Relaxed structures from a DFT study of a regular Hf-O bond near the interface of HfO2/nitrided SiO2 on Si(001)

They can include metastable forms and reference structures, such as a clean host or a free molecule. Learned potentials proposed many of the starting structures, and made any amorphous part.

A reaction's end (H6Hf33N8O123Si124), relaxed in HSE06:
294
Lattice="10.8885 0 0 0 10.8885 0 0.129 1.8907 38.3862" pbc="T T T"
O 0.199 6.147 0.025
O 2.208 8.257 0.043
Si 6.515 1.273 0.288
Si 1.656 2.257 0.274
Si 7.005 7.497 0.349
Si 9.139 9.791 0.35
Si 9.93 5.02 0.372
Si 4.693 10.591 0.433
Si 3.838 4.457 0.531
Si 1.197 7.192 0.817
Si 2.8 0.602 1.539
Si 5.529 3.163 1.516
Si 0.037 3.303 1.647
Si 8.217 5.995 1.669
Si 5.462 8.725 1.659
Si 8.104 0.448 1.781
Si 10.752 8.778 1.784
Si 2.708 5.895 1.989
Si 6.827 4.58 2.938
Si 1.387 10.151 2.947
Si 4.1 1.926 3.002
Si 9.529 1.915 2.973
Si 4.112 7.396 3.082
Si 9.444 7.376 3.14
Si 1.296 4.544 3.22
Si 6.773 9.993 3.155
Si 0.03 0.589 4.35
Si 5.397 0.539 4.402
Si 8.166 3.266 4.355
Si 5.495 5.984 4.358
Si 2.698 8.766 4.37
Si 2.749 3.223 4.46
Si 10.832 5.999 4.463
Si 8.127 8.697 4.522
Si 6.786 1.916 5.717
Si 4.103 4.652 5.733
Si 1.351 7.388 5.741
Si 9.546 10.109 5.734
Si 1.356 1.891 5.799
Si 9.475 4.623 5.788
Si 6.782 7.321 5.829
Si 4.039 10.094 5.781
Si 8.153 0.568 7.071
Si 5.441 3.281 7.094
Si 10.871 3.279 7.127
Si 2.727 6.016 7.075
Si 5.403 8.722 7.13
Si 10.87 8.735 7.101
Si 2.694 0.54 7.168
Si 8.149 5.981 7.175
Si 1.359 4.672 8.45
Si 4.066 1.947 8.476
Si 9.475 1.917 8.46
Si 6.758 4.637 8.494
Si 4.053 7.354 8.481
Si 9.54 7.365 8.492
Si 1.312 10.068 8.491
Si 6.798 10.107 8.454
Si 5.438 0.591 9.823
Si 10.827 0.557 9.81
Si 2.706 3.33 9.827
Si 8.138 3.301 9.818
Si 2.655 8.678 9.813
Si 8.141 8.723 9.81
Si 0.042 6.022 9.861
Si 5.402 5.997 9.854
Si 1.28 1.975 11.113
Si 4.017 10.068 11.075
Si 6.755 2.014 11.2
Si 9.527 4.648 11.156
Si 6.793 7.356 11.179
Si 9.508 10.051 11.179
Si 4.018 4.699 11.257
Si 1.407 7.336 11.302
Si 5.316 8.68 12.443
Si 2.636 11.454 12.353
Si 8.147 11.491 12.428
Si 8.212 6.012 12.529
Si 10.869 3.327 12.554
Si 5.383 3.385 12.614
Si 10.887 8.702 12.577
Si 2.768 6.022 12.789
Si 6.654 10.175 13.597
Si 3.892 1.94 13.737
Si 9.491 1.887 13.833
Si 1.373 10.123 13.816
Si 6.793 4.783 13.973
Si 9.588 7.326 13.982
Si 1.301 4.643 14.076
Si 4.211 7.413 14.17
Si 7.734 8.502 14.694
Si 5.075 11.267 14.931
Si 8.296 3.432 15.101
Si 2.361 2.907 15.242
Si 2.923 9.083 15.23
Si 0.155 11.602 15.151
Si 6.345 6.757 15.301
O 9.426 4.497 15.514
Si 10.539 5.659 15.487
O 4.059 10.197 15.618
O 1.221 1.812 15.739
O 5.718 1.24 16.126
H 7.83 9.069 16.063
H 3.073 3.389 16.443
O 10.311 10.779 16.359
O 7.731 2.867 16.518
O 2.119 8.685 16.59
O 7.083 6.834 16.891
Si 6.892 1.635 17.12
O 10.685 5.856 17.116
O 7.859 11.253 17.282
Si 9.291 10.576 17.582
O 2.168 6.356 17.733
O 4.286 7.931 17.756
Si 7.714 8.037 17.819
O 9.07 8.954 17.833
Si 2.656 7.883 17.917
O 6.552 9.019 18.31
Si 0.822 5.717 18.381
O 6.149 2.134 18.45
O 4.083 3.84 18.693
O 1.377 4.195 18.744
O 9.869 11.359 18.858
Si 5.184 8.479 18.982
H 8.964 4.81 19.137
Si 5.553 3.415 19.199
O 8.005 7.142 19.316
N 2.24 8.375 19.443
N 6.641 4.62 19.464
Si 2.768 4.241 19.582
O 0.247 6.393 19.735
O 4.569 9.713 19.789
O 9.223 4.603 20.037
O 5.531 7.208 19.951
H 8.211 7.8 20.04
Si 6.714 6.135 20.135
O 2.327 11.038 20.096
Si 3.016 9.578 20.33
O 2.924 5.574 20.415
Si 9.547 11.828 20.362
O 8.274 1.872 20.582
O 2.851 2.961 20.691
O 10.837 1.934 20.829
O 5.479 2.819 20.82
Hf 1.901 7.204 21.249
O 9.771 10.473 21.208
Hf 7.649 3.714 21.275
Hf 9.872 6.069 21.515
Hf 1.769 1.124 21.637
Si 4.138 2.816 21.723
N 7.376 5.839 21.657
O 10.832 8.049 21.711
O 8.349 8.291 21.792
N 2.859 9.012 21.9
Si 9.695 9.134 22.113
Si 10.491 2.828 22.246
O 9.531 4.103 22.237
O 0.778 5.624 22.239
O 3.648 1.453 22.449
O 1.134 3.055 22.67
O 4.163 3.987 22.815
O 9.626 1.741 22.998
O 3.031 6.555 22.993
O 5.565 8.181 23.11
O 7.114 3.364 23.335
Hf 7.219 7.207 23.273
O 1.47 11.22 23.411
Hf 2.208 4.806 23.538
O 9.264 6.4 23.659
Hf 3.708 8.392 23.696
O 9.718 9.605 23.672
O 1.481 8.294 24.351
Hf 8.387 2.217 24.499
O 5.012 2.083 24.621
Hf 5.45 4.101 24.554
Hf 3.169 12.078 24.565
O 6.449 5.872 24.746
O 7.136 11.512 24.775
Hf 0.591 9.932 24.923
O 2.115 2.949 25.037
O 1.113 5.576 25.025
O 3.663 10.205 25.026
O 9.975 3.576 25.116
O 7.548 8.274 25.117
O 3.694 4.833 25.177
Hf 9.962 5.586 25.317
O 9.849 11.687 25.299
Hf 8.382 10.069 25.384
O 3.758 7.578 25.631
O 1.568 11.439 25.942
Hf 0.374 2.211 25.979
Hf 1.947 7.197 26.053
O 9.995 9.217 26.192
O 7.779 2.511 26.425
Hf 5.843 1.367 26.475
Hf 6.974 6.82 26.549
O 5.412 3.538 26.627
O 8.528 5.657 26.608
O 3.72 1.551 26.677
O 1.451 9.05 26.783
Hf 3.291 3.696 26.854
O 10.893 6.602 27.079
Hf 3.125 10.333 27.182
O 5.653 8.148 27.349
O 7.783 10.826 27.308
O 1.472 3.153 27.584
O 5.161 10.587 27.556
O 10.292 1.811 27.663
O 2.645 5.875 27.671
O 5.893 5.718 27.927
O 8.151 8.146 28.037
Hf 10.138 8.425 27.994
Hf 8.349 1.78 28.256
O 6.279 1.904 28.425
Hf 4.432 7.126 28.596
O 3.133 8.75 28.632
Hf 6.625 9.499 28.551
O 1.979 11.186 28.653
O 3.94 3.759 28.846
Hf 5.989 3.868 28.806
Hf 0.937 5.68 28.885
Hf 0.787 1.928 29.206
O 10.368 9.981 29.245
O 7.975 3.561 29.333
O 0.613 7.627 29.355
O 10.763 4.009 29.543
O 5.641 8.27 29.835
Hf 1.568 9.555 29.917
O 9.555 1.649 29.981
O 4.659 6.019 30.326
O 7.427 10.421 30.304
O 2.086 5.609 30.392
O 2.049 2.82 30.621
Hf 3.467 4.334 30.801
O 5.563 3.539 30.899
Hf 9.342 3.629 30.908
O 0.872 11.569 30.94
O 8.876 5.537 31.138
O 3.038 9.763 31.175
Hf 9.751 10.877 31.203
O 0.2 9.232 31.631
Hf 5.511 7.43 31.715
Si 6.741 10.618 31.865
N 5.588 11.908 32.066
Si 6.071 2.62 32.161
O 7.749 2.729 32.316
Hf 1.211 2.231 32.394
O 0.188 4.078 32.365
N 5.744 9.344 32.385
Si 8.513 6.348 32.49
O 9.151 7.856 32.532
N 10.133 1.708 32.578
O 6.937 6.449 32.607
O 0.575 6.644 32.618
Hf 4.035 10.434 32.643
Si 10.745 8.1 32.719
N 8.205 10.938 32.677
O 3.125 3.839 32.822
O 4.048 6.934 32.91
Si 8.614 12.449 33.291
Si 10.909 5.323 33.38
O 5.598 3.383 33.514
O 2.617 12.028 33.5
O 9.313 5.543 33.67
O 2.973 9.472 34.027
Si 4.172 3.85 34.083
O 0.364 8.638 34.151
Si 4.008 6.776 34.503
O 0.727 5.03 34.81
Si 1.857 8.602 34.776
O 8.307 1.869 34.877
O 1.054 2.501 34.879
O 4.299 5.235 34.87
Si 2.51 1.737 35.018
O 2.514 7.141 35.011
O 3.684 2.8 35.223
O 5.155 7.676 35.251
Si 0.446 3.769 35.777
O 9.747 3.694 35.994
O 1.622 9.223 36.239
Si 8.677 2.521 36.326
O 2.524 11.646 36.257
Si 5.142 8.342 36.715
O 4.252 9.697 36.676
Si 2.729 10.179 36.88
O 7.386 3.101 37.154
O 1.204 3.724 37.186
O 6.581 8.742 37.329
O 9.54 12.403 37.285
H 4.572 12.13 37.409
H 9.539 6.399 37.465
O 4.473 7.26 37.691
O 2.886 5.293 38.306
O 8.226 10.509 38.299

A reaction's end (H6Hf33N8O123Si124), relaxed in r2SCAN:
294
Lattice="10.8885 0 0 0 10.8885 0 0.129 1.8907 38.3862" pbc="T T T"
O 2.249 8.247 0.059
Si 6.511 1.274 0.269
Si 1.663 2.241 0.25
Si 9.937 5 0.326
Si 7.012 7.489 0.312
Si 9.142 9.786 0.325
Si 4.699 10.58 0.39
Si 3.83 4.457 0.491
Si 1.203 7.175 0.795
Si 2.802 0.579 1.5
Si 5.522 3.163 1.48
Si 0.031 3.279 1.61
Si 8.22 5.975 1.623
Si 5.456 8.704 1.616
Si 8.097 0.433 1.758
Si 10.749 8.76 1.751
Si 2.701 5.871 1.968
Si 9.527 1.894 2.944
Si 6.827 4.566 2.902
Si 1.386 10.129 2.914
Si 4.098 1.908 2.966
Si 4.11 7.375 3.046
Si 9.442 7.351 3.103
Si 6.765 9.967 3.12
Si 1.287 4.516 3.189
Si 0.025 0.561 4.318
Si 8.159 3.242 4.324
Si 5.49 5.961 4.323
Si 2.693 8.739 4.339
Si 5.391 0.514 4.367
Si 2.739 3.193 4.427
Si 10.825 5.971 4.433
Si 8.117 8.666 4.484
Si 6.781 1.883 5.686
Si 4.097 4.623 5.696
Si 1.345 7.356 5.71
Si 4.035 10.066 5.749
Si 9.536 10.077 5.697
Si 1.349 1.861 5.769
Si 9.467 4.595 5.759
Si 6.774 7.293 5.795
Si 8.145 0.529 7.043
Si 2.719 5.98 7.045
Si 2.684 0.506 7.135
Si 5.429 3.248 7.058
Si 10.861 3.245 7.097
Si 8.135 5.951 7.142
Si 5.394 8.687 7.1
Si 10.853 8.698 7.066
Si 4.053 1.914 8.443
Si 9.467 1.879 8.432
Si 1.351 4.634 8.421
Si 1.295 10.032 8.449
Si 6.791 10.063 8.428
Si 6.746 4.602 8.454
Si 4.041 7.321 8.451
Si 9.525 7.329 8.464
Si 10.822 0.516 9.782
Si 5.423 0.551 9.782
Si 2.687 3.284 9.806
Si 8.125 3.267 9.779
Si 5.388 5.951 9.819
Si 10.913 5.977 9.827
Si 2.626 8.64 9.774
Si 8.131 8.679 9.798
Si 3.985 10.037 11.023
Si 1.27 1.922 11.106
Si 9.524 4.593 11.128
Si 6.744 1.972 11.151
Si 4.004 4.652 11.226
Si 6.783 7.289 11.155
Si 9.511 10.015 11.159
Si 1.377 7.296 11.265
Si 5.272 8.633 12.362
Si 2.63 11.408 12.357
Si 8.148 11.473 12.386
Si 10.842 3.26 12.548
Si 8.21 5.935 12.513
Si 5.368 3.322 12.571
Si 10.874 8.655 12.572
Si 2.722 5.968 12.741
Si 6.626 10.138 13.467
Si 3.886 1.904 13.743
Si 1.359 10.079 13.824
Si 9.457 1.84 13.861
Si 6.777 4.68 13.935
Si 9.558 7.286 13.974
Si 1.272 4.587 14.056
Si 4.145 7.38 14.083
Si 7.677 8.484 14.599
Si 5.123 11.222 14.873
Si 6.263 6.706 15.085
Si 2.342 2.863 15.246
Si 8.269 3.37 15.18
Si 2.945 9.062 15.22
Si 0.133 11.543 15.168
Si 10.522 5.612 15.475
O 9.378 4.477 15.565
O 4.119 10.146 15.578
O 1.202 1.762 15.749
H 7.656 9.063 15.958
O 5.867 1.124 16.054
O 10.324 10.708 16.396
H 3.047 3.353 16.451
O 7.793 2.749 16.617
O 6.95 6.719 16.633
O 2.236 8.702 16.646
O 10.765 5.827 17.089
Si 6.94 1.49 17.171
O 7.896 11.099 17.402
O 9.11 8.652 17.576
Si 9.293 10.315 17.567
O 2.236 6.368 17.737
Si 7.786 7.623 17.72
O 4.408 7.847 17.832
Si 2.778 7.867 17.944
Si 0.895 5.696 18.356
O 6.086 1.901 18.467
O 6.79 8.676 18.453
O 1.487 4.2 18.728
O 4.269 3.875 18.821
O 8.129 6.459 18.817
O 9.908 10.848 18.983
Si 5.394 8.151 19.078
H 9.794 8.135 19.333
Si 5.635 3.162 19.355
N 2.358 8.38 19.48
Si 2.872 4.253 19.607
N 6.893 4.191 19.69
O 0.292 6.381 19.718
Si 7.076 5.839 19.94
O 5.744 6.783 19.886
H 8.43 8.437 20.037
O 4.848 9.327 20.031
O 2.774 11.078 19.984
O 9.349 8.189 20.194
Si 3.251 9.558 20.294
O 2.939 5.632 20.411
Si 9.708 11.657 20.366
O 8.418 1.692 20.488
O 2.821 3.008 20.689
O 0.161 1.741 20.768
O 5.403 2.533 20.916
O 9.857 4.157 21.1
Hf 1.923 7.209 21.254
Hf 7.854 3.499 21.452
N 7.76 5.819 21.525
Hf 9.896 6.264 21.505
O 10.129 10.544 21.512
Si 4.017 2.711 21.74
Hf 1.808 11.353 21.688
Si 10.698 2.973 21.873
N 2.712 9.343 21.925
O 10.927 8.065 22.012
O 0.806 5.685 22.248
O 8.272 8.619 22.285
Si 9.782 9.174 22.342
O 3.488 1.375 22.505
O 1.133 3.188 22.707
O 9.443 2.435 22.756
O 4.116 3.919 22.83
O 3.045 6.667 22.929
O 5.505 8.099 23.061
Hf 7.208 7.188 23.226
O 7.111 3.432 23.369
Hf 2.208 4.835 23.506
O 9.294 6.313 23.63
O 1.426 11.244 23.639
Hf 3.694 8.465 23.742
O 9.866 9.626 23.903
O 1.544 8.343 24.417
Hf 5.42 4.106 24.55
Hf 3.146 1.238 24.626
O 5.024 2.078 24.623
Hf 8.455 2.292 24.561
O 6.451 5.872 24.738
O 7.202 11.559 24.773
O 1.143 5.628 25.028
O 2.135 3.007 25.078
O 7.574 8.28 25.1
Hf 0.67 9.968 25.1
O 3.657 10.241 25.096
O 9.9 11.857 25.149
O 9.984 3.669 25.201
O 3.695 4.897 25.184
Hf 9.993 5.653 25.355
Hf 8.398 10.078 25.381
O 3.827 7.591 25.577
Hf 0.405 2.296 25.999
Hf 2.014 7.197 26.078
O 1.588 11.513 26.11
O 10.01 9.499 26.405
Hf 5.867 1.404 26.492
O 7.795 2.578 26.451
Hf 6.946 6.836 26.525
O 5.426 3.577 26.619
O 8.537 5.739 26.635
O 3.753 1.612 26.733
Hf 3.313 3.759 26.884
O 1.516 9.04 26.859
O 10.928 6.672 27.089
Hf 3.158 10.391 27.263
O 7.763 10.89 27.303
O 5.656 8.186 27.363
O 1.481 3.238 27.629
O 5.178 10.632 27.602
O 10.304 1.814 27.662
O 2.693 5.915 27.696
O 5.897 5.747 27.931
O 8.155 8.187 28.059
Hf 10.134 8.448 28.063
Hf 8.362 1.815 28.283
O 6.287 1.954 28.444
Hf 4.465 7.161 28.646
Hf 6.649 9.535 28.572
O 3.173 8.78 28.695
O 2.006 11.219 28.726
Hf 6.01 3.912 28.838
O 3.96 3.79 28.871
Hf 0.965 5.703 28.909
Hf 0.796 1.96 29.226
O 10.377 10.001 29.312
O 7.995 3.596 29.355
O 0.624 7.641 29.414
O 10.772 4.051 29.562
O 5.686 8.295 29.872
O 9.579 1.681 30
Hf 1.589 9.574 29.965
O 4.707 6.03 30.349
O 7.432 10.462 30.317
O 2.12 5.645 30.411
O 2.065 2.857 30.628
Hf 3.491 4.355 30.829
O 5.581 3.567 30.922
Hf 9.361 3.66 30.939
O 0.894 11.605 30.973
O 8.861 5.563 31.144
O 3.071 9.787 31.202
Hf 9.774 10.906 31.233
O 0.24 9.281 31.687
Hf 5.526 7.45 31.753
Si 6.754 10.642 31.888
N 5.599 11.932 32.092
Si 6.084 2.645 32.184
O 7.763 2.758 32.328
Hf 1.235 2.26 32.414
O 0.212 4.116 32.355
N 5.766 9.362 32.422
Si 8.518 6.374 32.503
O 9.158 7.886 32.513
N 10.15 1.749 32.602
O 0.602 6.681 32.614
O 6.943 6.465 32.659
Si 10.751 8.127 32.739
Hf 4.049 10.452 32.684
N 8.223 10.961 32.693
O 3.127 3.848 32.844
O 4.029 6.926 32.9
Si 8.628 12.477 33.305
Si 10.939 5.357 33.379
O 5.61 3.412 33.538
O 2.644 12.039 33.51
O 9.342 5.578 33.675
O 2.943 9.474 34.024
Si 4.178 3.863 34.109
O 0.329 8.633 34.199
Si 3.992 6.785 34.5
O 1.063 2.516 34.848
O 0.758 5.05 34.806
Si 1.837 8.608 34.797
O 8.298 1.883 34.882
O 4.291 5.25 34.893
Si 2.516 1.748 35.029
O 2.501 7.147 35.019
O 3.694 2.808 35.248
O 5.148 7.698 35.215
Si 0.454 3.78 35.757
O 9.753 3.716 35.962
Si 8.687 2.544 36.322
O 1.625 9.235 36.26
O 2.498 11.662 36.273
O 4.263 9.726 36.638
Si 5.139 8.358 36.685
Si 2.741 10.194 36.889
O 7.392 3.125 37.137
O 1.214 3.697 37.161
O 6.588 8.734 37.287
O 9.56 12.424 37.272
H 9.556 6.385 37.412
H 4.593 12.124 37.361
O 4.442 7.282 37.652
O 8.228 10.509 38.247
O 2.884 5.285 38.259
O 0.341 8.02 38.373

A reaction's end (H6Hf33N8O123Si124), relaxed in r2SCAN:
294
Lattice="10.8885 0 0 0 10.8885 0 0.129 1.8907 38.3862" pbc="T T T"
O 0.252 6.108 -0.003
O 2.255 8.238 0.043
Si 6.534 1.256 0.294
Si 1.681 2.236 0.251
Si 9.974 4.983 0.347
Si 7.03 7.469 0.321
Si 9.165 9.768 0.327
Si 4.728 10.557 0.414
Si 3.864 4.444 0.501
Si 1.234 7.163 0.804
Si 2.826 0.563 1.507
Si 5.554 3.149 1.502
Si 0.07 3.266 1.637
Si 8.249 5.956 1.634
Si 5.493 8.687 1.644
Si 8.134 0.415 1.773
Si 10.779 8.745 1.763
Si 2.74 5.863 1.979
Si 6.872 4.542 2.927
Si 1.426 10.105 2.933
Si 4.132 1.884 2.982
Si 9.572 1.869 2.967
Si 4.155 7.35 3.075
Si 9.481 7.328 3.118
Si 6.813 9.944 3.144
Si 1.338 4.501 3.209
Si 0.073 0.538 4.346
Si 5.435 0.492 4.388
Si 8.209 3.219 4.351
Si 5.54 5.937 4.355
Si 2.741 8.718 4.364
Si 2.787 3.173 4.452
Si 10.871 5.952 4.452
Si 8.168 8.643 4.511
Si 6.834 1.856 5.711
Si 4.151 4.593 5.73
Si 1.397 7.329 5.735
Si 9.592 10.049 5.73
Si 1.404 1.836 5.799
Si 9.525 4.571 5.787
Si 6.832 7.268 5.829
Si 4.088 10.04 5.778
Si 8.202 0.504 7.075
Si 0.034 3.223 7.132
Si 5.488 3.214 7.092
Si 2.774 5.954 7.077
Si 0.03 8.673 7.099
Si 5.454 8.665 7.135
Si 2.743 0.482 7.17
Si 8.198 5.924 7.178
Si 4.123 1.877 8.489
Si 9.532 1.85 8.465
Si 1.422 4.6 8.466
Si 6.812 4.564 8.487
Si 4.106 7.288 8.482
Si 9.598 7.301 8.499
Si 1.364 10.001 8.49
Si 6.852 10.042 8.47
Si 5.491 0.522 9.848
Si 10.889 0.489 9.82
Si 8.187 3.228 9.822
Si 5.451 5.911 9.847
Si 2.711 8.616 9.817
Si 8.204 8.655 9.827
Si 2.769 3.251 9.856
Si 0.102 5.953 9.871
Si 1.357 1.876 11.147
Si 4.068 9.993 11.102
Si 6.815 1.947 11.227
Si 9.591 4.559 11.155
Si 6.85 7.257 11.162
Si 9.573 9.995 11.2
Si 4.095 4.611 11.288
Si 1.478 7.266 11.307
Si 5.373 8.567 12.425
Si 2.711 11.371 12.431
Si 8.266 5.915 12.516
Si 8.2 11.427 12.463
Si 10.926 3.231 12.562
Si 0.08 8.641 12.581
Si 5.458 3.304 12.678
Si 2.838 5.943 12.799
Si 6.689 10.069 13.566
Si 3.971 1.858 13.836
Si 9.56 1.809 13.885
Si 9.622 7.266 13.923
Si 1.448 10.016 13.892
Si 6.901 4.701 14.034
Si 1.351 4.559 14.062
Si 4.322 7.303 14.181
Si 7.835 8.489 14.719
Si 5.165 11.135 14.981
Si 8.405 3.357 15.204
Si 0.211 11.505 15.211
Si 2.399 2.844 15.297
Si 3.027 8.935 15.269
Si 10.609 5.658 15.418
Si 6.509 6.695 15.351
O 9.525 4.442 15.714
O 4.134 10.08 15.695
O 1.264 1.738 15.797
H 8.058 9.125 16.021
O 5.976 1.017 16.131
O 10.342 10.707 16.422
H 3.078 3.359 16.509
O 7.869 2.747 16.633
O 2.254 8.403 16.603
O 10.935 6.1 16.944
O 7.303 6.689 16.885
Si 6.997 1.517 17.244
H 9.494 4.338 17.539
O 7.981 11.18 17.602
Si 9.395 10.392 17.686
O 4.394 7.65 17.839
O 9.204 8.767 17.849
O 2.21 6.111 17.993
Si 2.754 7.62 17.955
Si 7.942 7.735 18.016
O 6.053 2.051 18.438
O 9.892 4.533 18.408
Si 0.664 5.534 18.413
O 6.724 8.726 18.384
O 4.207 3.988 18.921
O 1.377 4.06 18.873
H 9.715 3.827 19.041
Si 5.355 8.184 19.031
O 10.113 11.039 18.992
Si 5.641 3.332 19.316
O 8.247 6.785 19.335
N 2.348 8.298 19.433
N 6.902 4.365 19.586
Si 2.766 4.213 19.698
O 0.218 6.378 19.774
O 2.646 11.063 19.784
O 4.759 9.424 19.862
O 5.697 6.906 19.986
Si 7.002 5.952 20.097
O 8.45 1.994 20.235
Si 3.162 9.571 20.168
Si 9.586 11.776 20.322
O 2.873 2.845 20.699
O 2.728 5.452 20.717
O 0.082 1.683 20.932
O 5.519 2.703 20.933
O 9.782 4.231 21.136
Hf 1.768 7.293 21.191
O 9.294 10.616 21.393
Hf 7.726 3.555 21.473
Hf 9.736 6.364 21.505
O 10.751 8.308 21.575
Hf 1.972 11.554 21.563
N 7.568 5.703 21.695
Si 4.113 2.754 21.758
N 2.683 9.46 21.825
Si 10.597 3.025 21.906
O 8.319 8.219 21.971
Si 9.553 9.235 22.16
O 0.609 5.935 22.349
O 3.653 1.377 22.502
O 1.07 3.346 22.64
O 9.308 2.486 22.738
O 4.096 3.976 22.816
O 2.984 6.792 22.857
O 5.482 8.198 23.04
Hf 7.109 7.161 23.271
O 7.007 3.422 23.413
Hf 2.166 4.983 23.37
O 1.363 11.333 23.483
Hf 3.645 8.571 23.646
O 9.2 6.367 23.683
O 9.685 9.635 23.732
O 1.442 8.394 24.288
Hf 3.066 1.292 24.587
O 4.938 2.13 24.64
Hf 8.359 2.318 24.571
Hf 5.346 4.144 24.566
O 6.377 5.898 24.777
O 7.096 11.587 24.764
Hf 0.559 10.017 24.927
O 1.095 5.658 24.965
O 3.584 10.295 25.025
O 2.043 3.024 25.073
O 3.603 4.936 25.134
O 7.498 8.307 25.066
O 9.815 11.85 25.089
O 9.914 3.667 25.18
Hf 9.952 5.659 25.342
Hf 8.307 10.108 25.339
O 3.745 7.674 25.48
Hf 0.325 2.304 25.986
Hf 1.949 7.249 25.975
O 1.488 11.512 26.004
O 9.947 9.487 26.273
Hf 5.774 1.424 26.48
O 7.719 2.576 26.47
O 5.325 3.608 26.628
O 8.502 5.73 26.64
Hf 6.934 6.861 26.555
O 3.652 1.624 26.706
O 1.432 9.084 26.742
Hf 3.205 3.796 26.838
O 10.878 6.72 27.034
Hf 3.058 10.407 27.185
O 5.581 8.19 27.321
O 7.707 10.888 27.272
O 5.096 10.635 27.537
O 1.393 3.25 27.607
O 2.633 5.952 27.623
O 10.217 1.812 27.653
O 5.854 5.772 27.929
O 8.105 8.216 27.998
Hf 10.094 8.514 27.984
Hf 8.286 1.785 28.3
O 6.206 1.949 28.436
Hf 6.565 9.554 28.52
Hf 4.388 7.181 28.608
O 3.088 8.805 28.625
O 1.921 11.246 28.663
O 3.867 3.815 28.847
Hf 5.914 3.916 28.794
Hf 0.91 5.768 28.847
Hf 0.728 1.978 29.212
O 7.915 3.621 29.296
O 0.566 7.699 29.346
O 10.314 10.05 29.261
O 10.679 4.156 29.489
O 5.612 8.32 29.826
Hf 1.534 9.605 29.927
O 9.545 1.744 30.034
O 7.344 10.527 30.234
O 4.621 6.065 30.325
O 2.054 5.684 30.363
O 1.949 2.906 30.614
Hf 9.256 3.788 30.823
Hf 3.412 4.384 30.801
O 5.547 3.606 30.888
O 0.867 11.603 30.942
O 8.768 5.667 31.112
O 3.022 9.795 31.157
Hf 9.747 10.916 31.241
O 0.186 9.258 31.636
Hf 5.449 7.482 31.718
Si 6.685 10.685 31.816
N 5.548 11.981 32.048
Si 6.075 2.683 32.147
O 7.774 2.765 32.301
O 10.947 4.067 32.346
Hf 1.163 2.24 32.418
N 5.707 9.4 32.353
Si 8.437 6.431 32.507
O 0.507 6.646 32.576
O 9.104 7.926 32.55
Hf 3.998 10.486 32.636
N 8.145 10.971 32.634
O 6.863 6.52 32.654
Si 10.712 8.12 32.714
N 10.176 12.459 32.732
O 3.104 3.875 32.816
O 3.978 6.962 32.894
Si 8.599 12.445 33.309
Si 10.833 5.334 33.357
O 5.609 3.463 33.495
O 2.62 12.055 33.491
O 9.242 5.584 33.655
O 2.935 9.488 33.993
Si 4.169 3.887 34.069
O 0.332 8.628 34.155
Si 3.975 6.806 34.494
O 0.686 5.054 34.772
Si 1.827 8.631 34.775
O 8.245 1.865 34.883
O 1.075 2.538 34.851
O 4.267 5.267 34.869
Si 2.525 1.764 35.014
O 2.491 7.175 35.035
O 3.713 2.816 35.206
O 5.146 7.701 35.208
Si 0.437 3.79 35.752
O 9.738 3.686 35.952
O 1.596 9.289 36.222
Si 8.674 2.514 36.319
O 2.533 11.686 36.267
O 4.25 9.709 36.629
Si 5.142 8.352 36.684
Si 2.736 10.206 36.871
O 7.397 3.103 37.156
O 1.206 3.743 37.154
O 6.588 8.74 37.291
O 9.559 12.396 37.263
H 9.599 6.355 37.435
H 4.637 12.096 37.383
O 4.469 7.262 37.652
O 2.922 5.265 38.274
O 8.255 10.483 38.265
